Relaxed surfaces of ZnBeAl4Ir5Pt (Imm2)

Miller indices refer to the conventional cell with roughly a = 4.2 Å, b = 12.6 Å, c = 5.9 Å. A slab's termination, or an adsorbate's site, needn't be the most stable one. Unless it was free, the lattice is the bulk crystal's, which may come from another functional.

A (010) slab (8 Al, 2 Be, 10 Ir, 2 Pt and 2 Zn atoms), relaxed in RPBE with the first 8 atoms held:
24
Lattice="4.2445 0 0 0 6.0548 0 0 0 24.9552" pbc="T T F"
Be 2.122 0.11 11.428
Ir 0 1.456 11.428
Zn 2.122 3.025 11.428
Pt 0 4.627 11.428
Ir 2.122 1.494 13.54
Al 0 3.025 13.542
Ir 2.122 4.587 13.527
Al 0 0.027 13.59
Al 2.122 0.01 7.071
Al 2.122 3.05 7.098
Ir 0 1.536 7.229
Ir 0 4.55 7.249
Al 0 0.028 9.248
Al 0 3.025 9.276
Ir 2.122 1.489 9.362
Ir 2.122 4.595 9.377
Al 2.122 3.053 15.623
Ir 0 4.545 15.647
Ir 0 1.538 15.68
Al 2.122 6.053 15.724
Be 0 3.121 17.612
Pt 2.122 1.611 17.713
Ir 2.122 4.466 17.687
Zn 0 6.024 18.069

A (010) slab with H added as an adsorbate (16 Al, 4 Be, 1 H, 20 Ir, 4 Pt and 4 Zn atoms), relaxed in RPBE with the first 32 atoms held:
49
Lattice="4.2445 6.0548 0 -4.2445 6.0548 0 0 0 24.9552" pbc="T T F"
Zn 0 6.024 5.636
Zn 0 12.079 5.636
Ir -2.122 4.466 6.018
Ir 2.122 4.466 6.018
Pt -2.122 7.665 5.992
Pt 2.122 7.665 5.992
Be 0 3.121 6.094
Be 0 9.176 6.094
Ir 0 1.538 8.025
Al -2.122 6.053 7.981
Al 2.122 6.053 7.981
Ir 0 7.593 8.025
Al -2.122 3.053 8.082
Al 2.122 3.053 8.082
Ir 0 4.545 8.058
Ir 0 10.6 8.058
Al 0 0.027 10.116
Al 0 6.082 10.116
Al 0 3.025 10.163
Ir -2.122 4.587 10.178
Ir 2.122 4.587 10.178
Ir -2.122 7.549 10.165
Ir 2.122 7.549 10.165
Al 0 9.08 10.163
Ir 0 1.456 12.277
Pt 0 4.627 12.277
Be -2.122 6.165 12.277
Be 2.122 6.165 12.277
Ir 0 7.511 12.277
Zn -2.122 9.079 12.277
Zn 2.122 9.079 12.277
Pt 0 10.682 12.277
Ir -2.081 4.594 14.329
Ir 2.085 4.595 14.328
Al 0 3.003 14.438
Ir -2.123 7.545 14.35
Ir 2.123 7.544 14.35
Al 0.001 9.097 14.425
Al 0.001 0.011 14.453
Al 0 6.107 14.467
Ir -0.001 1.501 16.483
Ir -0.003 4.552 16.541
Ir -0.001 7.627 16.482
Ir -0.002 10.604 16.451
Al -2.113 3.064 16.604
Al 2.11 3.064 16.6
Al -2.115 6.052 16.629
Al 2.112 6.052 16.626
H 0.05 4.546 18.156

A (010) slab with H added as an adsorbate (16 Al, 4 Be, 1 H, 20 Ir, 4 Pt and 4 Zn atoms), relaxed in RPBE with the first 32 atoms held:
49
Lattice="4.2445 6.0548 0 -4.2445 6.0548 0 0 0 24.9552" pbc="T T F"
Al -2.122 3.05 5.848
Al 2.122 3.05 5.848
Al -2.122 6.065 5.821
Al 2.122 6.065 5.821
Ir 0 1.536 5.979
Ir 0 4.55 5.999
Ir 0 7.591 5.979
Ir 0 10.604 5.999
Al 0 0.028 7.998
Al 0 3.025 8.026
Al 0 6.083 7.998
Al 0 9.08 8.026
Ir -2.122 4.595 8.127
Ir 2.122 4.595 8.127
Ir -2.122 7.544 8.112
Ir 2.122 7.544 8.112
Ir 0 1.456 10.178
Pt 0 4.627 10.178
Be -2.122 6.165 10.178
Be 2.122 6.165 10.178
Ir 0 7.511 10.178
Zn -2.122 9.079 10.178
Zn 2.122 9.079 10.178
Pt 0 10.682 10.178
Al 0 0.027 12.34
Al 0 3.025 12.292
Ir -2.122 4.587 12.277
Ir 2.122 4.587 12.277
Al 0 6.082 12.34
Ir -2.122 7.549 12.29
Ir 2.122 7.549 12.29
Al 0 9.08 12.292
Ir 0.002 1.55 14.446
Al 2.121 3.035 14.376
Al -2.129 3.059 14.367
Ir 0.005 4.543 14.402
Al -2.133 6.043 14.45
Ir 0.01 7.591 14.433
Ir -0.03 10.602 14.391
Al 2.123 6.051 14.501
Be 0.045 3.188 16.425
Ir -2.114 4.482 16.419
Be -0.011 9.18 16.358
Ir 2.151 4.378 16.487
Pt -2.086 7.579 16.457
Pt 2.143 7.706 16.47
Zn 0.052 6.017 16.805
Zn -0.022 12.061 16.815
H 1.234 3.988 17.804

A (010) slab with H added as an adsorbate (16 Al, 4 Be, 1 H, 20 Ir, 4 Pt and 4 Zn atoms), relaxed in RPBE with the first 32 atoms held:
49
Lattice="4.2445 6.0548 0 -4.2445 6.0548 0 0 0 24.9552" pbc="T T F"
Al -2.122 3.05 5.848
Al 2.122 3.05 5.848
Al -2.122 6.065 5.821
Al 2.122 6.065 5.821
Ir 0 1.536 5.979
Ir 0 4.55 5.999
Ir 0 7.591 5.979
Ir 0 10.604 5.999
Al 0 0.028 7.998
Al 0 3.025 8.026
Al 0 6.083 7.998
Al 0 9.08 8.026
Ir -2.122 4.595 8.127
Ir 2.122 4.595 8.127
Ir -2.122 7.544 8.112
Ir 2.122 7.544 8.112
Ir 0 1.456 10.178
Pt 0 4.627 10.178
Be -2.122 6.165 10.178
Be 2.122 6.165 10.178
Ir 0 7.511 10.178
Zn -2.122 9.079 10.178
Zn 2.122 9.079 10.178
Pt 0 10.682 10.178
Al 0 0.027 12.34
Al 0 3.025 12.292
Ir -2.122 4.587 12.277
Ir 2.122 4.587 12.277
Al 0 6.082 12.34
Ir -2.122 7.549 12.29
Ir 2.122 7.549 12.29
Al 0 9.08 12.292
Ir -0.002 1.54 14.447
Al 2.122 3.028 14.378
Al -2.122 3.06 14.367
Ir 0.029 4.543 14.39
Ir 0.002 7.595 14.447
Ir -0.029 10.598 14.39
Al -2.122 6.042 14.456
Al 2.122 6.062 14.49
Be 0.044 3.163 16.385
Ir -2.122 4.475 16.413
Be -0.044 9.218 16.385
Ir 2.122 4.404 16.515
Pt -2.122 7.595 16.462
Pt 2.122 7.695 16.465
Zn 0.037 5.987 16.826
Zn -0.037 12.042 16.826
H 2.122 4.162 18.12

A (010) slab with OH added as an adsorbate (16 Al, 4 Be, 1 H, 20 Ir, 1 O, 4 Pt and 4 Zn atoms), relaxed in RPBE with the first 32 atoms held:
50
Lattice="4.2445 6.0548 0 -4.2445 6.0548 0 0 0 24.9552" pbc="T T F"
Al -2.122 3.05 5.848
Al 2.122 3.05 5.848
Al -2.122 6.065 5.821
Al 2.122 6.065 5.821
Ir 0 1.536 5.979
Ir 0 4.55 5.999
Ir 0 7.591 5.979
Ir 0 10.604 5.999
Al 0 0.028 7.998
Al 0 3.025 8.026
Al 0 6.083 7.998
Al 0 9.08 8.026
Ir -2.122 4.595 8.127
Ir 2.122 4.595 8.127
Ir -2.122 7.544 8.112
Ir 2.122 7.544 8.112
Ir 0 1.456 10.178
Pt 0 4.627 10.178
Be -2.122 6.165 10.178
Be 2.122 6.165 10.178
Ir 0 7.511 10.178
Zn -2.122 9.079 10.178
Zn 2.122 9.079 10.178
Pt 0 10.682 10.178
Al 0 0.027 12.34
Al 0 3.025 12.292
Ir -2.122 4.587 12.277
Ir 2.122 4.587 12.277
Al 0 6.082 12.34
Ir -2.122 7.549 12.29
Ir 2.122 7.549 12.29
Al 0 9.08 12.292
Ir 0.022 1.546 14.408
Al -2.12 3.043 14.363
Al 2.132 3.067 14.366
Ir -0.02 4.552 14.385
Al 2.123 6.036 14.413
Al -2.109 6.048 14.497
Ir 0.011 7.612 14.46
Ir 0.017 10.591 14.452
Be 0.035 3.106 16.342
Ir -1.991 4.374 16.448
Ir 2.042 4.526 16.418
Pt 2.219 7.55 16.408
Pt -2.124 7.711 16.466
Be -0.149 9.226 16.63
Zn -4.189 6.046 16.729
Zn -0.035 6.07 16.804
O 0.661 9.749 17.906
H 1.006 9.125 18.568

A (010) slab with OH added as an adsorbate (16 Al, 4 Be, 1 H, 20 Ir, 1 O, 4 Pt and 4 Zn atoms), relaxed in RPBE with the first 32 atoms held:
50
Lattice="4.2445 6.0548 0 -4.2445 6.0548 0 0 0 24.9552" pbc="T T F"
Al -2.122 3.05 5.848
Al 2.122 3.05 5.848
Al -2.122 6.065 5.821
Al 2.122 6.065 5.821
Ir 0 1.536 5.979
Ir 0 4.55 5.999
Ir 0 7.591 5.979
Ir 0 10.604 5.999
Al 0 0.028 7.998
Al 0 3.025 8.026
Al 0 6.083 7.998
Al 0 9.08 8.026
Ir -2.122 4.595 8.127
Ir 2.122 4.595 8.127
Ir -2.122 7.544 8.112
Ir 2.122 7.544 8.112
Ir 0 1.456 10.178
Pt 0 4.627 10.178
Be -2.122 6.165 10.178
Be 2.122 6.165 10.178
Ir 0 7.511 10.178
Zn -2.122 9.079 10.178
Zn 2.122 9.079 10.178
Pt 0 10.682 10.178
Al 0 0.027 12.34
Al 0 3.025 12.292
Ir -2.122 4.587 12.277
Ir 2.122 4.587 12.277
Al 0 6.082 12.34
Ir -2.122 7.549 12.29
Ir 2.122 7.549 12.29
Al 0 9.08 12.292
Al -2.115 3.053 14.358
Al 2.115 3.053 14.358
Ir 0 4.538 14.45
Ir 0 7.603 14.413
Ir 0 10.61 14.396
Ir 0 1.554 14.456
Al -2.124 6.045 14.45
Al 2.124 6.045 14.45
Ir -2.241 4.452 16.42
Ir 2.241 4.452 16.42
Pt -2.086 7.634 16.435
Pt 2.086 7.634 16.435
Be 0 9.157 16.358
Be 0 3.07 16.495
Zn 0 6.063 16.722
Zn 0 0.018 16.828
O 0 3.86 17.863
H 0 3.386 18.714

A (010) slab with OH added as an adsorbate (16 Al, 4 Be, 1 H, 20 Ir, 1 O, 4 Pt and 4 Zn atoms), relaxed in RPBE with the first 32 atoms held:
50
Lattice="4.2445 6.0548 0 -4.2445 6.0548 0 0 0 24.9552" pbc="T T F"
Al -2.122 3.05 5.848
Al 2.122 3.05 5.848
Al -2.122 6.065 5.821
Al 2.122 6.065 5.821
Ir 0 1.536 5.979
Ir 0 4.55 5.999
Ir 0 7.591 5.979
Ir 0 10.604 5.999
Al 0 0.028 7.998
Al 0 3.025 8.026
Al 0 6.083 7.998
Al 0 9.08 8.026
Ir -2.122 4.595 8.127
Ir 2.122 4.595 8.127
Ir -2.122 7.544 8.112
Ir 2.122 7.544 8.112
Ir 0 1.456 10.178
Pt 0 4.627 10.178
Be -2.122 6.165 10.178
Be 2.122 6.165 10.178
Ir 0 7.511 10.178
Zn -2.122 9.079 10.178
Zn 2.122 9.079 10.178
Pt 0 10.682 10.178
Al 0 0.027 12.34
Al 0 3.025 12.292
Ir -2.122 4.587 12.277
Ir 2.122 4.587 12.277
Al 0 6.082 12.34
Ir -2.122 7.549 12.29
Ir 2.122 7.549 12.29
Al 0 9.08 12.292
Al -2.109 3.055 14.362
Al 2.109 3.055 14.362
Ir 0 4.531 14.443
Al -2.126 6.056 14.447
Al 2.126 6.056 14.447
Ir 0 7.596 14.416
Ir 0 10.597 14.374
Ir 0 1.549 14.474
Be 0 9.186 16.34
Ir -2.198 4.496 16.41
Ir 2.198 4.496 16.41
Pt -1.992 7.657 16.439
Pt 1.992 7.657 16.439
Be 0 3.121 16.573
Zn 0 0.017 16.756
Zn 0 5.966 16.794
O 0 2.521 18.003
H 0 3.116 18.772
